Relaxed crystal structures

ScNbO4 (P21/c), relaxed in r2SCAN:
{"group": "P2_1/c", "cell": {"a": 5.704, "b": 4.781, "c": 5.691, "beta": 113.15}, "sites": [["Sc", "2a", 0, 0, 0], ["Nb", "2d", 0.5, 0, 0.5], ["O", "4e", 0.8313, 0.3165, 0.136], ["O", "4e", 0.3611, 0.2935, 0.6683]]}
